Relaxed structures from a DFT study of C2H4 adsorbed on α-cristobalite SiO2(101) with 2.4 OSiMe3 and 2.4 OH per nm²

They can include metastable forms and reference structures, such as a clean host or a free molecule. Learned potentials proposed many of the starting structures, and made any amorphous part.

A slab (C14H52O64Si36), relaxed in r2SCAN+rVV10 with the first 40 atoms held:
166
Lattice="12.8567 0 0 -2.0524 12.6918 0 0 0 33" pbc="T T F"
H 7.08 2.814 5
H 3.353 5.987 5
H -0.375 9.16 5
H 8.755 12.333 5
H 1.73 0.184 5.474
H 10.859 3.357 5.474
H 7.132 6.53 5.474
H 3.405 9.703 5.474
O 5.86 1.102 6.332
O 2.133 4.275 6.332
O 11.262 7.448 6.332
O 7.535 10.621 6.332
Si 6.589 2.542 6.355
Si 2.862 5.715 6.355
Si -0.866 8.888 6.355
Si 8.264 12.061 6.355
Si 2.254 0.294 6.843
O 9.267 0.518 6.773
Si 11.383 3.467 6.843
O 5.539 3.691 6.773
Si 7.656 6.64 6.843
O 1.812 6.864 6.773
Si 3.929 9.813 6.843
O 10.941 10.037 6.773
O 0 2.816 6.898
O 9.129 5.989 6.898
O 5.402 9.162 6.898
O 1.675 12.335 6.898
Si 5.232 0.017 7.345
O 2.383 1.84 7.29
Si 1.505 3.19 7.345
O 11.512 5.013 7.29
Si 10.634 6.363 7.345
O 7.785 8.186 7.29
Si 6.907 9.536 7.345
O 4.058 11.358 7.29
O 7.806 2.577 7.414
O 4.078 5.75 7.414
O 0.351 8.923 7.414
O 9.48 12.096 7.414
Si 9.104 1.723 7.832
Si 5.377 4.892 7.847
Si 1.648 8.068 7.84
O 10.411 2.671 7.866
O 6.681 5.846 7.865
O 2.956 9.016 7.866
Si 10.778 11.236 7.853
O -0.774 12.19 7.866
O 5.271 0.621 8.841
O 1.538 3.805 8.846
O 10.68 7.002 8.829
O 6.931 10.153 8.847
O 8.875 1.124 9.306
O 5.187 4.297 9.335
O 1.43 7.476 9.322
O 10.587 10.642 9.344
O 9.592 5.077 10.205
Si 4.833 0.204 10.338
O 0.499 1.89 10.286
Si 10.241 6.556 10.316
O 5.842 8.248 10.259
Si 6.493 9.725 10.343
O 2.11 11.425 10.299
Si 1.128 3.377 10.35
O 11.099 0.582 10.628
Si 9.604 1.17 10.74
O 3.623 6.916 10.687
O 7.372 3.766 10.751
Si 5.865 4.338 10.801
Si 2.13 7.519 10.774
O -0.12 10.102 10.808
Si -1.628 10.676 10.829
O 3.738 1.257 10.876
O 0.014 4.387 10.946
O 9.133 7.578 10.891
O 5.395 10.748 10.947
O 6.117 0.265 11.313
Si 12.549 0.895 11.276
O 9.7 2.682 11.313
O 2.402 3.447 11.339
Si 8.878 4.071 11.255
O 11.515 6.592 11.301
Si 5.094 7.233 11.274
O 7.756 9.758 11.345
Si 1.38 10.414 11.336
O 5.931 5.855 11.374
O 2.216 9.027 11.357
O -1.564 12.189 11.41
O 8.737 0.257 11.734
O 4.99 3.422 11.792
O 1.259 6.604 11.767
O 10.332 9.759 11.81
Si 3.638 2.537 11.857
Si -0.094 5.725 11.854
Si 8.989 8.858 11.875
Si 5.318 12.092 11.85
O 12.427 1.521 12.769
O 8.941 4.679 12.757
O 5.044 7.833 12.782
H 12.069 2.409 12.861
H 8.439 5.478 12.945
H 4.632 8.692 12.916
O 1.413 10.981 12.853
H 0.847 11.717 13.107
O 3.406 2.026 13.36
O -0.306 5.334 13.399
O 8.731 8.347 13.37
O 5.148 11.743 13.41
H 7.691 2.185 13.561
H -0.044 8.427 13.579
H 11.101 8.084 13.851
H 6.018 1.8 13.966
H -1.541 10.728 14.012
H 3.766 5.017 14.128
H 9.93 0.511 14.211
H 6.741 6.092 14.196
H 6.382 9.88 14.241
C 7.045 1.757 14.332
C -0.764 8.019 14.295
H 0.906 3.546 14.457
H 10.584 12.351 14.501
H 5.19 4.113 14.639
Si 7.569 0.012 14.73
H 2.147 6.776 14.721
C -1.545 11.571 14.694
Si -0.274 6.29 14.769
Si 3.203 2.702 14.868
C 4.142 4.312 14.874
Si 8.025 8.107 14.852
C 9.409 0.021 15.037
H 0.906 1.885 15.043
H 8.252 5.597 15.004
C 7.453 6.339 14.99
C 6.551 9.217 15.089
H 7.124 2.405 15.209
C 1.377 2.863 15.165
H 5.644 8.629 15.235
H -0.749 8.67 15.172
H 7.781 11.715 15.155
C 1.444 6.41 15.472
H 10.417 5.4 15.561
C -0.699 11.639 15.714
H 4.105 4.808 15.846
H 3.616 0.515 15.936
H 9.632 0.585 15.947
H 1.822 5.468 15.863
H 6.905 6.236 15.932
H 0.038 10.863 15.896
H 3.515 11.869 15.891
C 11.431 5.45 15.963
H 6.698 9.838 15.973
C 3.91 1.546 16.14
H 11.767 4.423 16.13
H 9.665 9.513 16.059
H 4.997 1.586 16.178
H 1.17 3.219 16.177
H 10.112 7.811 16.188
C 9.27 8.5 16.176
C 4.566 11.988 16.16
H 1.437 7.134 16.293
H 4.949 11.007 16.439
H -0.709 12.472 16.408
H 11.394 5.952 16.932
H 4.616 12.634 17.039
H 3.531 1.807 17.132
H 8.778 8.445 17.151

A slab (C14H52O64Si36), relaxed in r2SCAN+rVV10 with the first 40 atoms held:
166
Lattice="12.8567 0 0 -2.0524 12.6918 0 0 0 33" pbc="T T F"
H 7.08 2.814 5
H 3.353 5.987 5
H -0.375 9.16 5
H 8.755 12.333 5
H 1.73 0.184 5.474
H 10.859 3.357 5.474
H 7.132 6.53 5.474
H 3.405 9.703 5.474
O 5.86 1.102 6.332
O 2.133 4.275 6.332
O 11.262 7.448 6.332
O 7.535 10.621 6.332
Si 6.589 2.542 6.355
Si 2.862 5.715 6.355
Si -0.866 8.888 6.355
Si 8.264 12.061 6.355
Si 2.254 0.294 6.843
O 9.267 0.518 6.773
Si 11.383 3.467 6.843
O 5.539 3.691 6.773
Si 7.656 6.64 6.843
O 1.812 6.864 6.773
Si 3.929 9.813 6.843
O 10.941 10.037 6.773
O 0 2.816 6.898
O 9.129 5.989 6.898
O 5.402 9.162 6.898
O 1.675 12.335 6.898
Si 5.232 0.017 7.345
O 2.383 1.84 7.29
Si 1.505 3.19 7.345
O 11.512 5.013 7.29
Si 10.634 6.363 7.345
O 7.785 8.186 7.29
Si 6.907 9.536 7.345
O 4.058 11.358 7.29
O 7.806 2.577 7.414
O 4.078 5.75 7.414
O 0.351 8.923 7.414
O 9.48 12.096 7.414
Si 9.104 1.723 7.832
Si 5.377 4.892 7.846
Si 1.648 8.067 7.841
O 10.411 2.671 7.866
O 6.681 5.846 7.865
O 2.956 9.016 7.866
Si 10.778 11.235 7.853
O -0.774 12.19 7.866
O 5.266 0.623 8.841
O 1.539 3.805 8.846
O 10.68 7.002 8.829
O 6.927 10.157 8.845
O 8.876 1.126 9.306
O 5.186 4.297 9.334
O 1.43 7.475 9.323
O 10.588 10.639 9.343
O 9.616 5.068 10.211
Si 4.839 0.197 10.338
O 0.514 1.885 10.292
Si 10.255 6.55 10.319
O 5.858 8.238 10.254
Si 6.5 9.718 10.341
O 2.121 11.416 10.294
Si 1.14 3.374 10.353
O 11.107 0.587 10.618
Si 9.61 1.166 10.738
O 7.383 3.772 10.734
O 3.631 6.918 10.676
Si 5.872 4.333 10.797
Si 2.137 7.516 10.773
O -0.114 10.1 10.803
Si -1.623 10.671 10.827
O 3.742 1.239 10.893
O 9.143 7.564 10.905
O 0.027 4.38 10.956
O 5.4 10.73 10.961
O 6.132 0.26 11.3
Si 12.555 0.891 11.275
O 9.697 2.674 11.324
O 2.42 3.444 11.332
Si 8.884 4.068 11.255
O 11.536 6.592 11.296
Si 5.101 7.229 11.27
O 7.771 9.755 11.331
Si 1.385 10.41 11.332
O 5.929 5.847 11.378
O 2.22 9.023 11.357
O -1.562 12.183 11.408
O 8.752 0.239 11.727
O 5.009 3.403 11.785
O 1.276 6.596 11.77
O 10.342 9.75 11.809
Si 5.327 12.085 11.85
Si 3.649 2.53 11.86
Si -0.08 5.722 11.858
Si 8.995 8.854 11.876
O 12.426 1.51 12.77
O 8.934 4.68 12.756
O 5.048 7.837 12.774
O 1.417 10.98 12.848
H 12.061 2.396 12.864
H 8.436 5.484 12.934
H 4.646 8.702 12.9
H 0.829 11.696 13.111
O 3.415 2.035 13.369
O -0.299 5.334 13.402
O 8.723 8.353 13.371
O 5.148 11.753 13.411
H 7.68 2.183 13.517
H -0.049 8.413 13.602
H 11.089 8.081 13.846
H 6.006 1.825 13.941
H 3.665 5.063 14.031
H -1.571 10.713 13.998
H 9.921 0.478 14.216
H 6.717 6.119 14.178
H 6.395 9.92 14.243
C 7.035 1.777 14.301
C -0.783 8.009 14.306
H 0.872 3.527 14.451
H 5.129 4.22 14.54
H 10.563 12.32 14.548
Si 7.547 0.036 14.727
C -1.539 11.554 14.683
C 4.079 4.395 14.791
Si -0.312 6.275 14.782
H 2.107 6.781 14.84
Si 3.196 2.755 14.854
Si 8.008 8.12 14.85
H 0.928 1.864 15.027
H 8.215 5.608 14.998
C 7.422 6.356 14.98
C 9.382 0.049 15.065
C 6.54 9.239 15.08
H 7.129 2.443 15.163
C 1.366 2.856 15.155
H -0.778 8.658 15.184
H 5.624 8.657 15.196
H 7.744 11.751 15.259
H 10.357 5.368 15.485
C 1.377 6.39 15.552
C -0.621 11.635 15.636
H 4.047 4.922 15.747
H 0.143 10.873 15.758
H 9.592 0.675 15.937
H 1.748 5.442 15.935
C 11.355 5.418 15.925
H 6.865 6.253 15.917
H 3.47 11.917 15.858
H 3.653 0.637 16.044
H 6.672 9.842 15.98
H 11.691 4.391 16.09
H 9.655 9.514 16.064
C 4.518 12.021 16.143
C 3.947 1.68 16.172
H 5.035 1.724 16.176
H 1.146 3.198 16.17
H 10.086 7.809 16.195
C 9.251 8.505 16.179
H -0.598 12.465 16.334
H 1.328 7.093 16.389
H 4.885 11.033 16.42
H 11.28 5.906 16.898
H 4.564 12.661 17.027
H 3.596 2.005 17.155
H 8.755 8.455 17.153

A slab (C14H52O64Si36), relaxed in r2SCAN+rVV10 with the first 40 atoms held:
166
Lattice="12.8567 0 0 -2.0524 12.6918 0 0 0 33" pbc="T T F"
H 7.08 2.814 5
H 3.353 5.987 5
H -0.375 9.16 5
H 8.755 12.333 5
H 1.73 0.184 5.474
H 10.859 3.357 5.474
H 7.132 6.53 5.474
H 3.405 9.703 5.474
O 5.86 1.102 6.332
O 2.133 4.275 6.332
O 11.262 7.448 6.332
O 7.535 10.621 6.332
Si 6.589 2.542 6.355
Si 2.862 5.715 6.355
Si -0.866 8.888 6.355
Si 8.264 12.061 6.355
Si 2.254 0.294 6.843
O 9.267 0.518 6.773
Si 11.383 3.467 6.843
O 5.539 3.691 6.773
Si 7.656 6.64 6.843
O 1.812 6.864 6.773
Si 3.929 9.813 6.843
O 10.941 10.037 6.773
O 0 2.816 6.898
O 9.129 5.989 6.898
O 5.402 9.162 6.898
O 1.675 12.335 6.898
Si 5.232 0.017 7.345
O 2.383 1.84 7.29
Si 1.505 3.19 7.345
O 11.512 5.013 7.29
Si 10.634 6.363 7.345
O 7.785 8.186 7.29
Si 6.907 9.536 7.345
O 4.058 11.358 7.29
O 7.806 2.577 7.414
O 4.078 5.75 7.414
O 0.351 8.923 7.414
O 9.48 12.096 7.414
Si 9.103 1.723 7.832
Si 5.377 4.892 7.847
Si 1.648 8.067 7.841
O 10.411 2.67 7.866
O 6.681 5.845 7.865
O 2.956 9.016 7.866
Si 10.778 11.236 7.852
O -0.774 12.19 7.866
O 5.268 0.621 8.841
O 1.541 3.804 8.845
O 10.681 6.999 8.83
O 6.927 10.155 8.847
O 8.872 1.127 9.306
O 5.188 4.298 9.336
O 1.428 7.476 9.323
O 10.585 10.64 9.342
O 9.596 5.07 10.204
Si 4.834 0.206 10.34
O 0.506 1.887 10.289
Si 1.13 3.377 10.349
Si 10.242 6.55 10.316
O 5.836 8.248 10.254
Si 6.49 9.724 10.343
O 2.112 11.427 10.306
O 11.102 0.587 10.616
Si 9.605 1.17 10.738
O 3.618 6.915 10.689
O 7.371 3.77 10.754
Si 5.864 4.341 10.804
Si 2.125 7.519 10.776
O -0.119 10.102 10.803
Si -1.629 10.672 10.826
O 3.741 1.261 10.879
O 0.014 4.388 10.937
O 9.13 7.569 10.891
O 5.395 10.743 10.959
O 6.123 0.27 11.306
Si 12.549 0.892 11.273
O 9.696 2.679 11.319
O 2.402 3.451 11.339
Si 8.878 4.07 11.257
O 11.513 6.588 11.307
Si 5.09 7.236 11.273
O 7.756 9.751 11.341
Si 1.378 10.413 11.337
O 5.928 5.858 11.375
O 2.215 9.027 11.357
O -1.569 12.184 11.409
O 8.745 0.249 11.73
O 4.989 3.427 11.797
O 1.254 6.605 11.771
O 10.334 9.749 11.805
Si 3.637 2.54 11.859
Si -0.095 5.719 11.854
Si 8.988 8.851 11.872
Si 5.32 12.095 11.852
O 12.419 1.513 12.767
O 8.943 4.684 12.757
O 5.042 7.841 12.779
H 12.066 2.403 12.86
H 8.44 5.483 12.941
H 4.624 8.698 12.909
O 1.405 10.976 12.856
H 0.82 11.695 13.118
O 3.399 2.028 13.361
O -0.303 5.309 13.394
O 8.733 8.342 13.368
O 5.144 11.764 13.414
H 7.631 2.205 13.524
H -0.055 8.382 13.648
H 11.078 8.05 13.855
H 5.973 1.806 13.973
H -1.584 10.68 14.005
H 3.665 5.023 14.133
H 6.676 6.125 14.108
H 9.911 0.602 14.199
H 6.392 9.899 14.188
C 7.008 1.78 14.316
C -0.804 7.969 14.332
H 0.857 3.492 14.466
H 10.543 12.295 14.523
H 5.117 4.16 14.64
Si 7.562 0.048 14.725
C -1.571 11.522 14.688
Si -0.343 6.227 14.789
Si 7.991 8.101 14.833
Si 3.171 2.693 14.869
C 4.064 4.329 14.878
C 7.358 6.351 14.934
H 2.074 6.729 14.896
C 9.404 0.088 15.019
H 0.893 1.817 15.009
H 8.134 5.587 14.983
C 6.562 9.269 15.059
H 7.796 11.788 15.117
H 7.1 2.442 15.182
C 1.34 2.803 15.16
H -0.814 8.605 15.22
H 5.639 8.721 15.254
H 10.313 5.306 15.431
C 1.332 6.326 15.59
C -0.688 11.599 15.675
H 6.766 6.262 15.85
H 0.063 10.831 15.828
H 3.643 0.514 15.928
H 9.621 0.64 15.938
H 4.014 4.823 15.85
C 11.302 5.346 15.891
H 6.752 9.923 15.91
H 3.535 11.872 15.91
H 11.637 4.316 16.037
H 1.696 5.372 15.963
C 3.902 1.553 16.142
H 9.652 9.428 16.098
H 4.987 1.626 16.192
H 1.117 3.127 16.18
H 10.04 7.709 16.204
C 9.222 8.427 16.187
C 4.584 12.023 16.17
H 1.27 7.016 16.438
H -0.682 12.431 16.37
H 4.994 11.058 16.467
H 11.21 5.811 16.875
H 4.622 12.687 17.037
H 3.504 1.794 17.131
H 8.708 8.371 17.151

A slab (C14H52O64Si36), relaxed in r2SCAN+rVV10 with the first 40 atoms held:
166
Lattice="12.8567 0 0 -2.0524 12.6918 0 0 0 33" pbc="T T F"
H 7.08 2.814 5
H 3.353 5.987 5
H -0.375 9.16 5
H 8.755 12.333 5
H 1.73 0.184 5.474
H 10.859 3.357 5.474
H 7.132 6.53 5.474
H 3.405 9.703 5.474
O 5.86 1.102 6.332
O 2.133 4.275 6.332
O 11.262 7.448 6.332
O 7.535 10.621 6.332
Si 6.589 2.542 6.355
Si 2.862 5.715 6.355
Si -0.866 8.888 6.355
Si 8.264 12.061 6.355
Si 2.254 0.294 6.843
O 9.267 0.518 6.773
Si 11.383 3.467 6.843
O 5.539 3.691 6.773
Si 7.656 6.64 6.843
O 1.812 6.864 6.773
Si 3.929 9.813 6.843
O 10.941 10.037 6.773
O 0 2.816 6.898
O 9.129 5.989 6.898
O 5.402 9.162 6.898
O 1.675 12.335 6.898
Si 5.232 0.017 7.345
O 2.383 1.84 7.29
Si 1.505 3.19 7.345
O 11.512 5.013 7.29
Si 10.634 6.363 7.345
O 7.785 8.186 7.29
Si 6.907 9.536 7.345
O 4.058 11.358 7.29
O 7.806 2.577 7.414
O 4.078 5.75 7.414
O 0.351 8.923 7.414
O 9.48 12.096 7.414
Si 9.103 1.723 7.833
Si 5.377 4.892 7.846
Si 1.648 8.067 7.84
O 10.411 2.671 7.866
O 6.682 5.846 7.865
O 2.956 9.016 7.866
Si 10.778 11.235 7.853
O -0.774 12.19 7.866
O 5.267 0.623 8.841
O 1.535 3.805 8.847
O 10.676 7.003 8.829
O 6.932 10.157 8.844
O 8.877 1.124 9.307
O 5.186 4.296 9.333
O 1.431 7.477 9.323
O 10.588 10.64 9.343
O 9.617 5.069 10.215
Si 4.841 0.195 10.338
O 0.512 1.885 10.292
Si 10.255 6.552 10.32
O 5.865 8.236 10.252
Si 6.504 9.717 10.339
O 2.125 11.414 10.292
Si 1.139 3.373 10.354
O 11.107 0.584 10.62
Si 9.609 1.164 10.739
O 7.384 3.771 10.73
O 3.635 6.923 10.673
Si 5.873 4.332 10.795
Si 2.139 7.517 10.772
O -0.112 10.101 10.799
Si -1.621 10.672 10.826
O 3.743 1.235 10.896
O 9.146 7.564 10.912
O 0.027 4.377 10.967
O 5.401 10.73 10.952
O 6.134 0.258 11.3
Si 12.555 0.891 11.276
O 9.698 2.673 11.322
O 2.422 3.441 11.33
Si 8.884 4.066 11.256
O 11.541 6.596 11.29
Si 5.105 7.229 11.268
O 7.773 9.756 11.332
Si 1.386 10.411 11.331
O 5.93 5.845 11.378
O 2.218 9.022 11.363
O -1.559 12.184 11.408
O 8.751 0.239 11.731
O 5.011 3.401 11.782
O 1.282 6.591 11.768
O 10.344 9.753 11.81
Si 5.328 12.08 11.847
Si 3.651 2.528 11.859
Si -0.079 5.725 11.859
Si 8.998 8.857 11.879
O 12.426 1.51 12.771
O 8.929 4.673 12.759
O 5.052 7.837 12.772
O 1.414 10.986 12.845
H 12.058 2.394 12.864
H 8.438 5.48 12.937
H 4.656 8.705 12.898
H 0.848 11.725 13.093
O 3.418 2.039 13.37
O -0.303 5.355 13.407
O 8.724 8.364 13.376
O 5.147 11.734 13.405
H 7.678 2.161 13.536
H -0.047 8.445 13.557
H 11.099 8.104 13.844
H 5.995 1.808 13.93
H 3.72 5.066 14.019
H -1.55 10.761 13.992
H 6.76 6.106 14.228
H 9.899 0.428 14.259
C 7.018 1.754 14.306
C -0.763 8.045 14.282
H 6.391 9.916 14.277
H 0.894 3.566 14.436
H 5.167 4.2 14.538
H 10.555 12.34 14.581
Si 7.516 0.009 14.734
H 2.152 6.804 14.729
C -1.533 11.585 14.697
C 4.12 4.394 14.784
Si -0.272 6.321 14.771
Si 3.209 2.77 14.853
Si 8.028 8.13 14.864
H 0.93 1.911 15.038
H 8.285 5.621 15.012
C 7.48 6.357 15.014
C 9.344 0.02 15.108
C 6.533 9.213 15.097
H 7.1 2.415 15.174
C 1.38 2.9 15.15
H 5.627 8.609 15.175
H -0.742 8.705 15.152
H 7.699 11.726 15.334
C 1.443 6.446 15.479
H 10.417 5.448 15.576
H 4.093 4.927 15.737
C -0.616 11.659 15.654
H 0.161 10.908 15.757
H 3.41 11.893 15.809
H 1.818 5.507 15.881
H 9.541 0.667 15.968
C 11.432 5.494 15.972
H 6.946 6.245 15.962
H 9.655 9.573 16.047
H 6.634 9.79 16.017
H 3.635 0.652 16.055
H 11.763 4.466 16.146
C 4.453 11.979 16.117
C 3.941 1.691 16.178
H 5.029 1.723 16.189
H 1.165 3.261 16.159
H 10.125 7.88 16.192
C 9.274 8.557 16.177
H 1.432 7.179 16.292
H 4.805 10.98 16.375
H -0.608 12.472 16.371
H 11.404 6.004 16.937
H 4.489 12.595 17.018
H 3.586 2.025 17.157
H 8.789 8.507 17.156

A slab (C12H48O64Si36), relaxed in r2SCAN+rVV10 with the first 40 atoms held:
160
Lattice="12.8567 0 0 -2.0524 12.6918 0 0 0 29" pbc="T T F"
H 7.08 2.814 5
H 3.353 5.987 5
H -0.375 9.16 5
H 8.755 12.333 5
H 1.73 0.184 5.474
H 10.859 3.357 5.474
H 7.132 6.53 5.474
H 3.405 9.703 5.474
O 5.86 1.102 6.332
O 2.133 4.275 6.332
O 11.262 7.448 6.332
O 7.535 10.621 6.332
Si 6.589 2.542 6.355
Si 2.862 5.715 6.355
Si -0.866 8.888 6.355
Si 8.264 12.061 6.355
Si 2.254 0.294 6.843
O 9.267 0.518 6.773
Si 11.383 3.467 6.843
O 5.539 3.691 6.773
Si 7.656 6.64 6.843
O 1.812 6.864 6.773
Si 3.929 9.813 6.843
O 10.941 10.037 6.773
O 0 2.816 6.898
O 9.129 5.989 6.898
O 5.402 9.162 6.898
O 1.675 12.335 6.898
Si 5.232 0.017 7.345
O 2.383 1.84 7.29
Si 1.505 3.19 7.345
O 11.512 5.013 7.29
Si 10.634 6.363 7.345
O 7.785 8.186 7.29
Si 6.907 9.536 7.345
O 4.058 11.358 7.29
O 7.806 2.577 7.414
O 4.078 5.75 7.414
O 0.351 8.923 7.414
O 9.48 12.096 7.414
Si 9.104 1.723 7.834
Si 5.377 4.891 7.847
Si 1.649 8.068 7.84
O 10.411 2.671 7.866
O 6.681 5.845 7.866
O 2.957 9.015 7.865
Si 10.778 11.235 7.854
O -0.774 12.19 7.865
O 5.279 0.634 8.836
O 1.524 3.802 8.849
O 10.678 7.001 8.828
O 6.932 10.151 8.847
O 8.881 1.123 9.309
O 5.181 4.295 9.334
O 1.431 7.485 9.325
O 10.587 10.639 9.344
O 9.604 5.069 10.212
O 2.122 11.407 10.242
Si 4.839 0.187 10.322
O 0.49 1.886 10.296
Si 10.247 6.55 10.316
O 5.871 8.228 10.261
Si 6.505 9.712 10.343
Si 1.123 3.371 10.356
O 11.097 0.577 10.649
Si 9.6 1.163 10.748
O 7.373 3.765 10.734
O 3.63 6.932 10.678
Si 5.862 4.324 10.799
Si 2.134 7.524 10.775
O -0.11 10.096 10.787
Si -1.619 10.668 10.827
O 3.732 1.217 10.883
O 9.137 7.567 10.895
O 0.021 4.379 10.978
O 5.398 10.723 10.951
O 6.112 0.237 11.309
Si 12.551 0.882 11.289
O 9.688 2.674 11.328
O 2.413 3.43 11.325
Si 8.874 4.067 11.256
O 11.529 6.595 11.29
Si 5.102 7.226 11.276
O 7.771 9.757 11.339
Si 1.389 10.422 11.304
O 5.914 5.834 11.388
O 2.209 9.028 11.374
O -1.552 12.181 11.403
O 8.729 0.244 11.734
Si 3.638 2.511 11.847
O 4.997 3.384 11.781
O 1.274 6.595 11.763
O 10.346 9.747 11.808
Si -0.088 5.732 11.863
Si 9 8.853 11.873
Si 5.317 12.069 11.851
O 12.451 1.487 12.79
O 8.917 4.679 12.757
O 5.049 7.831 12.781
O 1.425 11.056 12.798
H 12.068 2.362 12.905
H 8.453 5.505 12.924
H 4.668 8.706 12.907
H 1.082 11.946 12.926
O 3.393 1.995 13.35
O -0.309 5.388 13.418
O 8.73 8.337 13.364
O 5.142 11.714 13.408
H -0.005 8.469 13.471
H 7.668 2.16 13.598
H 5.986 1.761 13.946
H 11.154 8.181 13.853
H 3.824 4.975 14.137
H 9.907 0.384 14.24
C -0.69 8.109 14.245
C 7.001 1.72 14.344
H 6.811 6.072 14.331
H 6.409 9.898 14.3
H 0.911 3.591 14.409
H 2.224 6.803 14.61
H 5.218 4.031 14.659
Si 5.472 12.667 14.744
Si -0.209 6.387 14.756
Si 3.18 2.678 14.856
C 4.173 4.256 14.882
Si 8.068 8.129 14.869
H 0.851 1.948 15.047
H 8.381 5.625 15.04
C 1.36 2.911 15.134
C 7.565 6.348 15.077
H -0.605 8.801 15.087
C 6.551 9.178 15.106
C 7.302 12.685 15.097
H 7.048 2.359 15.23
H 5.655 8.558 15.158
H 7.707 11.702 15.338
C 1.536 6.481 15.394
H 10.496 5.574 15.67
H 1.897 5.536 15.797
H 9.559 0.654 15.945
H 4.136 4.749 15.856
H 3.446 11.814 15.855
H 3.375 0.491 15.993
C 11.528 5.61 16.021
H 6.633 9.735 16.041
H 9.667 9.658 15.967
H 4.888 1.392 16.126
C 3.804 1.486 16.136
H 1.17 3.304 16.136
H 7.082 6.241 16.053
H 10.21 7.99 16.148
C 9.332 8.632 16.14
C 4.492 11.93 16.142
H 11.847 4.582 16.208
H 1.58 7.225 16.194
H 4.872 10.944 16.407
H 11.548 6.145 16.973
H 4.53 12.558 17.036
H 3.508 1.829 17.131
H 8.878 8.594 17.134
